Relaxed surfaces of Cd2Ta2O7 (Fd-3m)

Miller indices refer to the conventional cell with roughly a = 10.4 Å. A slab's termination, or an adsorbate's site, needn't be the most stable one. Unless it was free, the lattice is the bulk crystal's, which may come from another functional.

A (100) slab (16 Cd, 56 O and 16 Ta atoms), relaxed in r2SCAN with the first 30 atoms held:
88
Lattice="10.3911 0 0 0 10.3911 0 0 0 25.2911" pbc="T T F"
Ta 0 0 11.347
Cd 5.196 0 11.347
Cd 2.598 2.598 11.347
Ta 7.793 2.598 11.347
Cd 0 5.196 11.347
Ta 5.196 5.196 11.347
Ta 2.598 7.793 11.347
Cd 7.793 7.793 11.347
O 9.092 1.299 12.053
O 3.897 6.494 12.053
O 1.299 0.706 12.646
O 6.494 1.892 12.646
O 1.299 3.897 12.646
O 4.489 3.897 12.646
O 8.499 3.897 12.646
O 6.494 5.902 12.646
O 1.299 7.087 12.646
O 3.304 9.092 12.646
O 6.494 9.092 12.646
O 9.685 9.092 12.646
O 3.897 1.299 13.238
O 9.092 6.494 13.238
Ta 2.598 0 13.944
Cd 7.793 0 13.944
Cd 0 2.598 13.944
Ta 5.196 2.598 13.944
Cd 2.598 5.196 13.944
Ta 7.793 5.196 13.944
Ta 0 7.793 13.944
Cd 5.196 7.793 13.944
O 6.374 0.504 7.502
O 3.102 3.776 7.502
O 9.887 4.017 7.502
O 6.615 7.289 7.502
O 6.494 3.897 7.695
O 9.17 1.221 8.147
O 3.819 6.572 8.147
Cd 5.202 2.604 8.523
Cd 7.787 5.189 8.523
Ta 7.611 0.172 8.718
Ta 10.219 2.78 8.718
Ta 2.77 5.014 8.718
Ta 5.377 7.621 8.718
Cd 2.672 0.075 9.356
Cd 10.316 7.719 9.356
O 1.299 3.897 9.541
O 6.494 9.092 9.541
O 0.847 1.218 9.953
O 1.751 6.575 9.953
O 3.816 8.64 9.953
O 9.173 9.544 9.953
O 7.052 1.328 10.069
O 4.07 1.472 10.112
O 9.063 3.339 10.069
O 3.925 4.454 10.069
O 8.919 6.321 10.112
O 5.937 6.466 10.069
O 1.299 9.092 10.686
O 6.494 3.897 10.799
O 1.299 9.092 14.492
O 6.494 3.897 14.605
O 9.266 1.125 15.179
O 1.856 1.27 15.222
O 0.742 6.523 15.222
O 3.723 6.668 15.179
O 9.121 8.535 15.222
O 3.868 9.649 15.222
O 6.042 1.38 15.338
O 3.978 3.445 15.338
O 9.011 4.349 15.338
O 6.947 6.413 15.338
O 1.299 3.897 15.75
O 6.494 9.092 15.75
Cd 7.868 2.523 15.936
Cd 5.121 5.27 15.936
Ta 2.416 2.426 16.573
Ta 0.182 5.368 16.573
Ta 7.965 7.975 16.573
Ta 5.024 10.209 16.573
Cd 2.591 7.8 16.768
Cd 0.007 10.384 16.768
O 3.974 1.377 17.144
O 9.014 6.417 17.144
O 1.299 9.092 17.596
O 1.178 2.094 17.789
O 1.419 5.699 17.789
O 4.692 8.972 17.789
O 8.297 9.213 17.789
